Relaxed structures from a DFT study of the bcc Mo(110) / 7.2 Cl atoms per nm² / hcp Ru(0001) junction

They can include metastable forms and reference structures, such as a clean host or a free molecule. Learned potentials proposed many of the starting structures, and made any amorphous part.

The stack (Cl7Mo75Ru76), relaxed in r2SCAN under constraints:
158
Lattice="8.1493 0 0 1.434 11.8575 0 0 0 36" pbc="T T F"
Mo 1.506 0.423 6.5
Mo 4.519 1.27 6.5
Mo 7.532 2.117 6.5
Mo 2.396 2.964 6.5
Mo 5.409 3.811 6.5
Mo 8.422 4.658 6.5
Mo 3.285 5.505 6.5
Mo 6.298 6.352 6.5
Mo 1.162 7.199 6.5
Mo 4.175 8.046 6.5
Mo 7.187 8.893 6.5
Mo 2.051 9.74 6.5
Mo 5.064 10.587 6.5
Mo 8.077 11.434 6.5
Mo 0 0 8.745
Mo 3.013 0.847 8.745
Mo 6.026 1.694 8.745
Mo 0.889 2.541 8.745
Mo 3.902 3.388 8.745
Mo 6.915 4.235 8.745
Mo 1.779 5.082 8.745
Mo 4.792 5.929 8.745
Mo 7.805 6.776 8.745
Mo 2.668 7.623 8.745
Mo 5.681 8.47 8.745
Mo 8.694 9.317 8.745
Mo 3.558 10.164 8.745
Mo 6.57 11.011 8.745
Mo 1.497 0.448 10.98
Mo 4.508 1.281 10.992
Mo 7.529 2.121 11.006
Mo 2.389 2.971 11.001
Mo 5.411 3.807 11.001
Mo 8.423 4.656 10.994
Mo 3.286 5.508 10.986
Mo 6.303 6.335 10.982
Mo 1.169 7.177 10.954
Mo 4.196 8.044 10.996
Mo 7.195 8.908 11
Mo 2.042 9.745 10.998
Mo 5.042 10.605 11.002
Mo 8.063 11.458 10.997
Mo 8.733 9.22 13.127
Mo 3.884 3.427 13.228
Mo 4.812 5.915 13.239
Mo 7.823 6.775 13.212
Mo 2.678 7.606 13.201
Mo 5.702 8.394 13.177
Mo 3.56 10.242 13.182
Mo 6.563 11.111 13.221
Mo 0.005 0.032 13.257
Mo 2.985 0.913 13.259
Mo 6.002 1.76 13.276
Mo 0.86 2.561 13.259
Mo 6.91 4.243 13.271
Mo 1.775 5.074 13.268
Cl 5.191 9.973 15.012
Cl 8.294 10.73 14.957
Mo 4.439 1.411 15.426
Mo 1.258 7.262 15.446
Mo 4.001 7.878 15.392
Mo 1.43 0.518 15.516
Mo 2.376 2.939 15.544
Mo 5.398 3.815 15.539
Mo 8.422 4.666 15.519
Mo 3.317 5.469 15.515
Mo 6.365 6.354 15.45
Mo 7.54 2.126 15.567
Cl 7.421 8.307 16.387
Cl 2.329 9.324 16.475
Cl 6.204 11.605 17.128
Mo 3.931 3.432 17.837
Mo 6.927 4.309 17.818
Mo 1.831 5.104 17.795
Mo 4.917 6.016 17.755
Ru 0.356 0.291 17.928
Mo 2.857 0.971 17.908
Mo 5.93 1.777 17.877
Mo 0.822 2.679 17.859
Cl 4.942 8.624 17.92
Mo 7.984 6.652 17.979
Mo 2.704 7.494 18.066
Cl 8.351 10.226 18.387
Ru 5.474 3.825 20.04
Ru 1.444 1.423 20.134
Ru 4.125 1.457 20.117
Ru 6.914 1.462 20.139
Ru 2.746 3.796 20.116
Ru 8.244 3.905 20.104
Ru 6.78 6.187 20.105
Ru 1.417 6.245 20.152
Ru 4.097 6.2 20.176
Ru 8.249 8.57 20.185
Ru 4.154 10.989 20.187
Ru 2.808 8.624 20.284
Ru 5.489 8.607 20.254
Ru 1.474 10.96 20.281
Ru 6.901 10.976 20.264
Ru 5.5 2.289 22.239
Ru 4.123 4.626 22.237
Ru 2.769 2.274 22.266
Ru 8.203 2.307 22.279
Ru 6.833 4.638 22.258
Ru 1.406 4.661 22.281
Ru 2.772 7.025 22.311
Ru 5.484 7.009 22.265
Ru 8.192 7.011 22.262
Ru 1.434 9.357 22.33
Ru 4.169 9.407 22.33
Ru 6.876 9.376 22.27
Ru 2.846 11.748 22.298
Ru 5.526 11.767 22.252
Ru 8.246 11.784 22.287
Ru 1.399 1.488 24.385
Ru 4.125 1.49 24.389
Ru 6.834 1.495 24.393
Ru 2.768 3.852 24.392
Ru 5.48 3.852 24.385
Ru 8.199 3.859 24.399
Ru 1.414 6.223 24.403
Ru 4.139 6.212 24.4
Ru 6.846 6.217 24.385
Ru 2.804 8.597 24.419
Ru 5.52 8.589 24.412
Ru 8.216 8.585 24.412
Ru 1.454 10.972 24.401
Ru 4.179 10.976 24.414
Ru 6.884 10.971 24.404
Ru 2.754 2.274 26.517
Ru 5.47 2.274 26.517
Ru 8.187 2.274 26.517
Ru 1.411 4.646 26.517
Ru 4.127 4.646 26.517
Ru 6.844 4.646 26.517
Ru 2.784 7.017 26.517
Ru 5.501 7.017 26.517
Ru 8.217 7.017 26.517
Ru 1.441 9.389 26.517
Ru 4.158 9.389 26.517
Ru 6.874 9.389 26.517
Ru 2.815 11.76 26.517
Ru 5.531 11.76 26.517
Ru 8.247 11.76 26.517
Ru 1.393 1.481 28.638
Ru 4.109 1.481 28.638
Ru 6.826 1.481 28.638
Ru 2.766 3.853 28.638
Ru 5.483 3.853 28.638
Ru 8.199 3.853 28.638
Ru 1.423 6.224 28.638
Ru 4.14 6.224 28.638
Ru 6.856 6.224 28.638
Ru 2.797 8.596 28.638
Ru 5.513 8.596 28.638
Ru 8.23 8.596 28.638
Ru 1.454 10.967 28.638
Ru 4.17 10.967 28.638
Ru 6.886 10.967 28.638

The stack (Cl7Mo76Ru75), relaxed in r2SCAN under constraints:
158
Lattice="8.1493 0 0 1.434 11.8575 0 0 0 36" pbc="T T F"
Mo 1.506 0.423 6.5
Mo 4.519 1.27 6.5
Mo 7.532 2.117 6.5
Mo 2.396 2.964 6.5
Mo 5.409 3.811 6.5
Mo 8.422 4.658 6.5
Mo 3.285 5.505 6.5
Mo 6.298 6.352 6.5
Mo 1.162 7.199 6.5
Mo 4.175 8.046 6.5
Mo 7.187 8.893 6.5
Mo 2.051 9.74 6.5
Mo 5.064 10.587 6.5
Mo 8.077 11.434 6.5
Mo 0 0 8.745
Mo 3.013 0.847 8.745
Mo 6.026 1.694 8.745
Mo 0.889 2.541 8.745
Mo 3.902 3.388 8.745
Mo 6.915 4.235 8.745
Mo 1.779 5.082 8.745
Mo 4.792 5.929 8.745
Mo 7.805 6.776 8.745
Mo 2.668 7.623 8.745
Mo 5.681 8.47 8.745
Mo 8.694 9.317 8.745
Mo 3.558 10.164 8.745
Mo 6.57 11.011 8.745
Mo 1.485 0.428 10.996
Mo 4.502 1.302 10.959
Mo 7.527 2.12 11.007
Mo 2.389 2.964 10.992
Mo 5.414 3.805 10.996
Mo 8.422 4.655 10.997
Mo 3.289 5.503 10.996
Mo 6.301 6.337 10.996
Mo 1.171 7.182 10.972
Mo 4.18 8.034 10.984
Mo 7.208 8.884 10.994
Mo 2.064 9.731 10.996
Mo 5.061 10.592 11.009
Mo 8.062 11.441 11.001
Mo 6.519 11.129 13.116
Mo 8.116 0.01 13.216
Mo 3.023 0.889 13.24
Mo 3.905 3.421 13.248
Mo 1.794 5.04 13.241
Mo 4.814 5.902 13.221
Mo 7.844 6.719 13.245
Mo 2.682 7.609 13.239
Mo 5.733 8.405 13.189
Mo 8.683 9.24 13.169
Mo 3.557 10.176 13.197
Mo 6 1.719 13.253
Mo 0.878 2.557 13.265
Mo 6.924 4.217 13.286
Cl 6.929 9.623 14.92
Mo 1.619 0.582 15.425
Mo 1.241 7.117 15.389
Mo 4.208 7.827 15.425
Mo 4.462 1.396 15.474
Mo 2.403 2.978 15.547
Mo 3.302 5.519 15.532
Mo 6.348 6.319 15.457
Mo 7.499 2.11 15.58
Mo 5.424 3.827 15.558
Mo 8.448 4.711 15.561
Cl 3.796 10.153 15.602
Cl 8.98 11.512 15.706
Cl 9.044 8.903 17.02
Cl 6.33 11.517 17.201
Cl 5.848 8.439 17.697
Mo 3.904 3.456 17.837
Mo 6.953 4.301 17.835
Mo 5.012 6.061 17.776
Mo 2.864 0.854 17.904
Mo 5.864 1.824 17.923
Mo 0.849 2.64 17.877
Mo 1.807 5.064 17.856
Mo 7.913 6.959 17.905
Mo 0.151 0.309 17.952
Mo 2.585 7.408 17.99
Cl 3.27 10.379 18.292
Ru 5.538 3.908 20.022
Ru 7.021 1.534 20.136
Ru 4.182 1.572 20.136
Ru 2.824 3.9 20.141
Ru 8.316 3.983 20.099
Ru 6.855 6.242 20.082
Ru 4.163 6.324 20.121
Ru 1.438 6.354 20.147
Ru 1.548 1.531 20.174
Ru 2.883 8.699 20.228
Ru 5.628 8.694 20.204
Ru 8.311 8.725 20.193
Ru 7.002 11.073 20.218
Ru 1.494 11.059 20.276
Ru 4.303 11.095 20.282
Ru 4.204 4.741 22.23
Ru 5.56 7.108 22.235
Ru 6.959 9.485 22.247
Ru 4.21 0.023 22.285
Ru 6.889 0.01 22.257
Ru 2.852 2.38 22.287
Ru 5.575 2.386 22.253
Ru 8.28 2.406 22.284
Ru 6.908 4.733 22.254
Ru 1.474 4.758 22.282
Ru 2.846 7.122 22.265
Ru 8.262 7.117 22.251
Ru 1.521 9.453 22.324
Ru 4.26 9.471 22.319
Ru 2.907 11.849 22.323
Ru 1.477 1.587 24.389
Ru 4.205 1.59 24.391
Ru 6.917 1.588 24.394
Ru 2.85 3.958 24.394
Ru 5.563 3.952 24.374
Ru 8.278 3.959 24.396
Ru 1.497 6.322 24.393
Ru 4.218 6.315 24.387
Ru 6.922 6.313 24.376
Ru 2.885 8.687 24.415
Ru 5.605 8.681 24.408
Ru 8.299 8.685 24.405
Ru 1.53 11.063 24.4
Ru 4.263 11.066 24.399
Ru 6.972 11.062 24.411
Ru 1.462 0 26.512
Ru 4.179 0 26.512
Ru 6.895 0 26.512
Ru 2.836 2.371 26.512
Ru 5.552 2.371 26.512
Ru 8.269 2.371 26.512
Ru 1.493 4.743 26.512
Ru 4.209 4.743 26.512
Ru 6.925 4.743 26.512
Ru 2.866 7.114 26.512
Ru 5.582 7.114 26.512
Ru 8.299 7.114 26.512
Ru 1.523 9.486 26.512
Ru 4.239 9.486 26.512
Ru 6.956 9.486 26.512
Ru 1.475 1.578 28.633
Ru 4.191 1.578 28.633
Ru 6.908 1.578 28.633
Ru 2.848 3.949 28.633
Ru 5.565 3.949 28.633
Ru 8.281 3.949 28.633
Ru 1.505 6.321 28.633
Ru 4.221 6.321 28.633
Ru 6.938 6.321 28.633
Ru 2.878 8.692 28.633
Ru 5.595 8.692 28.633
Ru 8.311 8.692 28.633
Ru 1.535 11.064 28.633
Ru 4.252 11.064 28.633
Ru 6.968 11.064 28.633

The stack (Cl7Mo72Ru78), relaxed in r2SCAN under constraints:
157
Lattice="8.1493 0 0 1.434 11.8575 0 0 0 36" pbc="T T F"
Mo 1.506 0.423 6.5
Mo 4.519 1.27 6.5
Mo 7.532 2.117 6.5
Mo 2.396 2.964 6.5
Mo 5.409 3.811 6.5
Mo 8.422 4.658 6.5
Mo 3.285 5.505 6.5
Mo 6.298 6.352 6.5
Mo 1.162 7.199 6.5
Mo 4.175 8.046 6.5
Mo 7.187 8.893 6.5
Mo 2.051 9.74 6.5
Mo 5.064 10.587 6.5
Mo 8.077 11.434 6.5
Mo 0 0 8.745
Mo 3.013 0.847 8.745
Mo 6.026 1.694 8.745
Mo 0.889 2.541 8.745
Mo 3.902 3.388 8.745
Mo 6.915 4.235 8.745
Mo 1.779 5.082 8.745
Mo 4.792 5.929 8.745
Mo 7.805 6.776 8.745
Mo 2.668 7.623 8.745
Mo 5.681 8.47 8.745
Mo 8.694 9.317 8.745
Mo 3.558 10.164 8.745
Mo 6.57 11.011 8.745
Mo 7.503 2.154 10.945
Mo 1.494 0.417 10.996
Mo 4.498 1.281 10.986
Mo 2.38 2.97 10.985
Mo 5.395 3.811 10.983
Mo 8.419 4.659 11.005
Mo 3.288 5.506 10.998
Mo 6.309 6.344 10.997
Mo 1.181 7.177 10.993
Mo 4.199 8.044 11.031
Mo 7.21 8.876 10.992
Mo 2.055 9.718 11.025
Mo 5.082 10.575 10.997
Mo 8.081 11.442 10.98
Mo 8.098 0.136 13.088
Mo 6.534 11.033 13.132
Mo 2.993 0.892 13.186
Mo 5.99 1.696 13.214
Mo 3.877 3.396 13.231
Mo 6.906 4.235 13.241
Mo 4.796 5.876 13.242
Mo 5.757 8.392 13.235
Mo 8.773 9.273 13.194
Mo 0.859 2.537 13.267
Mo 1.777 5.031 13.257
Mo 7.827 6.778 13.253
Mo 2.708 7.559 13.282
Mo 3.606 10.133 13.272
Cl 1.837 10.641 14.925
Cl 5.463 10.037 15.129
Mo 4.519 1.339 15.363
Mo 4.202 7.887 15.418
Mo 7.362 2.177 15.463
Mo 2.266 2.858 15.48
Mo 5.352 3.771 15.538
Mo 8.383 4.647 15.536
Mo 6.295 6.308 15.515
Mo 1.257 7.011 15.461
Mo 3.268 5.419 15.551
Cl 2.407 0.556 16.546
Cl 8.067 8.928 16.453
Cl 6.399 0.221 16.713
Cl 3.265 9.399 17.103
Ru 0.396 2.488 17.779
Mo 6.903 4.594 17.94
Mo 1.634 4.714 17.913
Ru 5.609 6.931 17.873
Mo 8.276 6.986 17.923
Mo 5.772 2.24 17.985
Ru 4.255 4.716 17.964
Mo 2.974 7.185 17.995
Mo 3.176 2.286 18.054
Cl 5.769 10.287 18.338
Mo 1.244 9.62 18.426
Ru 1.571 1.501 20.092
Ru 7.055 1.511 20.11
Ru 2.932 3.916 20.096
Ru 5.644 3.89 20.133
Ru 8.371 3.891 20.051
Ru 1.566 6.259 20.071
Ru 4.281 6.281 20.08
Ru 7.011 6.264 20.086
Ru 5.667 8.633 20.132
Ru 4.312 1.495 20.161
Ru 2.953 8.646 20.175
Ru 8.319 8.564 20.192
Ru 4.362 11.027 20.224
Ru 7.087 11.022 20.194
Ru 1.67 11.151 20.169
Ru 2.928 2.328 22.23
Ru 5.665 2.323 22.236
Ru 8.38 2.332 22.249
Ru 1.571 4.694 22.233
Ru 7.02 4.692 22.217
Ru 2.948 7.064 22.236
Ru 5.662 7.068 22.241
Ru 4.326 9.43 22.242
Ru 4.288 4.713 22.26
Ru 8.382 7.035 22.299
Ru 1.606 9.448 22.278
Ru 7.04 9.444 22.265
Ru 3.005 11.819 22.277
Ru 5.713 11.808 22.271
Ru 8.436 11.81 22.266
Ru 1.573 1.544 24.372
Ru 4.29 1.54 24.365
Ru 7.005 1.541 24.371
Ru 2.941 3.905 24.377
Ru 5.657 3.907 24.377
Ru 8.372 3.905 24.376
Ru 1.599 6.269 24.393
Ru 4.315 6.28 24.37
Ru 7.02 6.267 24.38
Ru 2.972 8.641 24.382
Ru 5.677 8.633 24.377
Ru 8.397 8.637 24.383
Ru 1.629 11.024 24.379
Ru 4.344 11.015 24.398
Ru 7.069 11.02 24.393
Ru 2.928 2.324 26.493
Ru 5.645 2.324 26.493
Ru 8.361 2.324 26.493
Ru 1.585 4.695 26.493
Ru 4.302 4.695 26.493
Ru 7.018 4.695 26.493
Ru 2.959 7.067 26.493
Ru 5.675 7.067 26.493
Ru 8.392 7.067 26.493
Ru 1.616 9.438 26.493
Ru 4.332 9.438 26.493
Ru 7.049 9.438 26.493
Ru 2.989 11.81 26.493
Ru 5.706 11.81 26.493
Ru 8.422 11.81 26.493
Ru 1.568 1.53 28.614
Ru 4.284 1.53 28.614
Ru 7 1.53 28.614
Ru 2.941 3.902 28.614
Ru 5.657 3.902 28.614
Ru 8.374 3.902 28.614
Ru 1.598 6.273 28.614
Ru 4.314 6.273 28.614
Ru 7.031 6.273 28.614
Ru 2.971 8.645 28.614
Ru 5.688 8.645 28.614
Ru 8.404 8.645 28.614
Ru 1.628 11.016 28.614
Ru 4.345 11.016 28.614
Ru 7.061 11.016 28.614

The stack (Cl7Mo75Ru75), relaxed in r2SCAN under constraints:
157
Lattice="8.1493 0 0 1.434 11.8575 0 0 0 36" pbc="T T F"
Mo 1.506 0.423 6.5
Mo 4.519 1.27 6.5
Mo 7.532 2.117 6.5
Mo 2.396 2.964 6.5
Mo 5.409 3.811 6.5
Mo 8.422 4.658 6.5
Mo 3.285 5.505 6.5
Mo 6.298 6.352 6.5
Mo 1.162 7.199 6.5
Mo 4.175 8.046 6.5
Mo 7.187 8.893 6.5
Mo 2.051 9.74 6.5
Mo 5.064 10.587 6.5
Mo 8.077 11.434 6.5
Mo 0 0 8.745
Mo 3.013 0.847 8.745
Mo 6.026 1.694 8.745
Mo 0.889 2.541 8.745
Mo 3.902 3.388 8.745
Mo 6.915 4.235 8.745
Mo 1.779 5.082 8.745
Mo 4.792 5.929 8.745
Mo 7.805 6.776 8.745
Mo 2.668 7.623 8.745
Mo 5.681 8.47 8.745
Mo 8.694 9.317 8.745
Mo 3.558 10.164 8.745
Mo 6.57 11.011 8.745
Mo 1.488 0.423 11.007
Mo 4.514 1.284 10.954
Mo 7.532 2.124 10.979
Mo 2.396 2.96 10.987
Mo 5.411 3.804 10.974
Mo 8.421 4.664 10.986
Mo 3.29 5.504 10.989
Mo 6.304 6.347 11
Mo 1.166 7.197 10.987
Mo 4.18 8.032 10.986
Mo 7.2 8.876 11.008
Mo 2.066 9.727 11.018
Mo 5.071 10.584 11.004
Mo 8.073 11.417 11.006
Mo 6.528 11.091 13.144
Mo 8.145 0.074 13.217
Mo 3.011 0.858 13.232
Mo 6.028 1.682 13.194
Mo 0.874 2.561 13.227
Mo 3.906 3.4 13.216
Mo 6.921 4.214 13.247
Mo 1.788 5.061 13.222
Mo 4.815 5.892 13.186
Mo 2.68 7.57 13.248
Mo 3.546 10.107 13.202
Mo 7.821 6.721 13.274
Mo 5.688 8.432 13.251
Mo 8.695 9.234 13.279
Cl 6.876 9.636 15.046
Cl 1.963 10.395 15.1
Mo 1.711 0.682 15.441
Mo 4.559 1.295 15.389
Mo 4.22 7.861 15.379
Mo 7.454 2.121 15.472
Mo 2.4 3.058 15.506
Mo 5.386 3.805 15.457
Mo 8.414 4.642 15.535
Mo 3.279 5.539 15.489
Mo 6.276 6.294 15.524
Mo 1.174 7.052 15.457
Cl 6.404 0.164 16.564
Cl 4.87 11.648 16.907
Cl 8.985 8.762 17.263
Cl 4.111 9.044 17.45
Mo 0.491 2.221 17.836
Mo 6.834 4.329 17.842
Mo 3.175 2.048 17.944
Mo 1.586 4.626 17.915
Mo 4.207 4.578 17.899
Mo 7.974 6.69 17.885
Mo 5.746 2.049 17.959
Mo 5.361 7.014 18.036
Mo 2.644 7.148 17.995
Cl 2.159 11.559 18.181
Ru 1.463 1.217 20.117
Ru 2.805 3.636 20.09
Ru 5.52 3.646 20.111
Ru 8.237 3.648 20.071
Ru 1.417 6.048 20.124
Ru 4.118 6.023 20.128
Ru 6.871 6.003 20.108
Ru 4.183 1.226 20.181
Ru 6.88 1.264 20.182
Ru 5.552 8.442 20.2
Ru 8.253 8.421 20.198
Ru 2.826 8.4 20.27
Ru 1.456 10.74 20.287
Ru 4.232 10.728 20.267
Ru 6.907 10.754 20.251
Ru 2.787 2.068 22.244
Ru 5.519 2.071 22.247
Ru 6.879 4.429 22.246
Ru 8.224 6.817 22.249
Ru 8.241 2.082 22.256
Ru 1.437 4.435 22.258
Ru 4.145 4.436 22.25
Ru 2.8 6.816 22.278
Ru 5.519 6.812 22.254
Ru 1.461 9.162 22.308
Ru 4.192 9.177 22.318
Ru 6.911 9.17 22.283
Ru 2.844 11.538 22.306
Ru 5.557 11.534 22.287
Ru 8.258 11.551 22.298
Ru 1.427 1.28 24.387
Ru 4.144 1.282 24.392
Ru 6.859 1.283 24.396
Ru 2.797 3.647 24.395
Ru 5.511 3.65 24.39
Ru 8.228 3.645 24.394
Ru 1.444 6.007 24.394
Ru 4.166 6.008 24.392
Ru 6.881 6.007 24.395
Ru 2.824 8.375 24.425
Ru 5.542 8.374 24.412
Ru 8.253 8.374 24.419
Ru 1.479 10.761 24.407
Ru 4.2 10.765 24.415
Ru 6.913 10.76 24.407
Ru 2.781 2.064 26.516
Ru 5.497 2.064 26.516
Ru 8.214 2.064 26.516
Ru 1.438 4.436 26.516
Ru 4.154 4.436 26.516
Ru 6.871 4.436 26.516
Ru 2.811 6.808 26.516
Ru 5.528 6.808 26.516
Ru 8.244 6.808 26.516
Ru 1.468 9.179 26.516
Ru 4.185 9.179 26.516
Ru 6.901 9.179 26.516
Ru 2.841 11.551 26.516
Ru 5.558 11.551 26.516
Ru 8.274 11.551 26.516
Ru 1.42 1.271 28.638
Ru 4.136 1.271 28.638
Ru 6.853 1.271 28.638
Ru 2.793 3.643 28.638
Ru 5.51 3.643 28.638
Ru 8.226 3.643 28.638
Ru 1.45 6.014 28.638
Ru 4.167 6.014 28.638
Ru 6.883 6.014 28.638
Ru 2.824 8.386 28.638
Ru 5.54 8.386 28.638
Ru 8.256 8.386 28.638
Ru 1.481 10.757 28.638
Ru 4.197 10.757 28.638
Ru 6.913 10.757 28.638

The stack (Cl7Mo74Ru76), relaxed in r2SCAN under constraints:
157
Lattice="8.1493 0 0 1.434 11.8575 0 0 0 36" pbc="T T F"
Mo 1.506 0.423 6.5
Mo 4.519 1.27 6.5
Mo 7.532 2.117 6.5
Mo 2.396 2.964 6.5
Mo 5.409 3.811 6.5
Mo 8.422 4.658 6.5
Mo 3.285 5.505 6.5
Mo 6.298 6.352 6.5
Mo 1.162 7.199 6.5
Mo 4.175 8.046 6.5
Mo 7.187 8.893 6.5
Mo 2.051 9.74 6.5
Mo 5.064 10.587 6.5
Mo 8.077 11.434 6.5
Mo 0 0 8.745
Mo 3.013 0.847 8.745
Mo 6.026 1.694 8.745
Mo 0.889 2.541 8.745
Mo 3.902 3.388 8.745
Mo 6.915 4.235 8.745
Mo 1.779 5.082 8.745
Mo 4.792 5.929 8.745
Mo 7.805 6.776 8.745
Mo 2.668 7.623 8.745
Mo 5.681 8.47 8.745
Mo 8.694 9.317 8.745
Mo 3.558 10.164 8.745
Mo 6.57 11.011 8.745
Mo 1.491 0.415 11.021
Mo 4.507 1.283 10.968
Mo 7.519 2.137 10.981
Mo 2.392 2.96 10.99
Mo 5.411 3.805 10.985
Mo 8.421 4.664 10.989
Mo 3.293 5.506 10.992
Mo 6.306 6.349 10.989
Mo 1.175 7.188 10.965
Mo 4.197 8.056 11.03
Mo 7.194 8.885 10.976
Mo 2.051 9.728 11.011
Mo 5.069 10.598 11.024
Mo 8.066 11.44 10.986
Mo 8.73 9.266 13.126
Mo 8.086 0.097 13.167
Mo 6.009 1.689 13.229
Mo 0.869 2.565 13.227
Mo 3.901 3.39 13.226
Mo 1.789 5.064 13.209
Mo 4.825 5.885 13.226
Mo 7.827 6.783 13.222
Mo 2.706 7.567 13.245
Mo 5.717 8.411 13.245
Mo 6.503 11.05 13.163
Mo 2.991 0.896 13.257
Mo 6.916 4.234 13.255
Mo 3.551 10.174 13.346
Cl 1.648 10.396 15.005
Cl 5.328 10.027 15.213
Mo 1.224 7.125 15.425
Mo 4.121 7.805 15.405
Mo 1.538 0.604 15.47
Mo 4.468 1.348 15.471
Mo 7.564 2.111 15.508
Mo 2.411 3 15.481
Mo 5.401 3.749 15.519
Mo 8.465 4.653 15.494
Mo 3.335 5.426 15.489
Mo 6.384 6.35 15.497
Cl 7.554 8.277 16.575
Cl 7.766 11.771 16.68
Cl 2.491 8.55 17.069
Cl 3.086 11.261 17.56
Mo 6.81 3.905 17.85
Mo 5.16 6.044 17.808
Ru 2.719 1.459 17.867
Mo 1.276 3.751 17.91
Mo 3.906 3.842 17.927
Mo 8.005 6.335 17.989
Mo 2.475 6.364 18.02
Mo 8.166 1.219 18.059
Mo 5.409 1.67 18.079
Cl 5.448 9.426 18.349
Ru 4.011 0.67 20.138
Ru 2.65 3.015 20.094
Ru 8.07 3.022 20.114
Ru 5.37 3.089 20.142
Ru 1.275 5.372 20.116
Ru 4.015 5.43 20.125
Ru 6.708 5.414 20.098
Ru 5.405 7.787 20.139
Ru 6.733 0.615 20.173
Ru 1.329 0.68 20.21
Ru 2.655 7.793 20.182
Ru 8.168 7.799 20.158
Ru 1.332 10.145 20.235
Ru 6.798 10.161 20.232
Ru 4.063 10.148 20.257
Ru 8.082 1.474 22.247
Ru 2.665 6.225 22.24
Ru 5.385 6.212 22.245
Ru 8.089 6.224 22.245
Ru 2.666 1.476 22.285
Ru 5.359 1.477 22.264
Ru 1.3 3.826 22.252
Ru 3.996 3.847 22.258
Ru 6.742 3.858 22.274
Ru 1.332 8.586 22.29
Ru 4.052 8.572 22.266
Ru 6.771 8.571 22.262
Ru 2.689 10.941 22.275
Ru 8.154 10.939 22.278
Ru 5.431 10.971 22.271
Ru 1.285 0.681 24.389
Ru 4.004 0.68 24.386
Ru 6.714 0.68 24.381
Ru 2.653 3.055 24.396
Ru 5.375 3.056 24.39
Ru 8.086 3.051 24.393
Ru 1.309 5.414 24.382
Ru 4.027 5.423 24.388
Ru 6.739 5.421 24.387
Ru 2.683 7.781 24.39
Ru 5.401 7.78 24.39
Ru 8.119 7.782 24.391
Ru 1.344 10.165 24.407
Ru 4.06 10.163 24.39
Ru 6.775 10.166 24.39
Ru 2.642 1.47 26.505
Ru 5.358 1.47 26.505
Ru 8.074 1.47 26.505
Ru 1.298 3.841 26.505
Ru 4.015 3.841 26.505
Ru 6.731 3.841 26.505
Ru 2.672 6.213 26.505
Ru 5.388 6.213 26.505
Ru 8.105 6.213 26.505
Ru 1.329 8.584 26.505
Ru 4.045 8.584 26.505
Ru 6.762 8.584 26.505
Ru 2.702 10.956 26.505
Ru 5.419 10.956 26.505
Ru 8.135 10.956 26.505
Ru 1.281 0.676 28.626
Ru 3.997 0.676 28.626
Ru 6.713 0.676 28.626
Ru 2.654 3.048 28.626
Ru 5.37 3.048 28.626
Ru 8.087 3.048 28.626
Ru 1.311 5.42 28.626
Ru 4.027 5.42 28.626
Ru 6.744 5.42 28.626
Ru 2.684 7.791 28.626
Ru 5.401 7.791 28.626
Ru 8.117 7.791 28.626
Ru 1.341 10.163 28.626
Ru 4.058 10.163 28.626
Ru 6.774 10.163 28.626
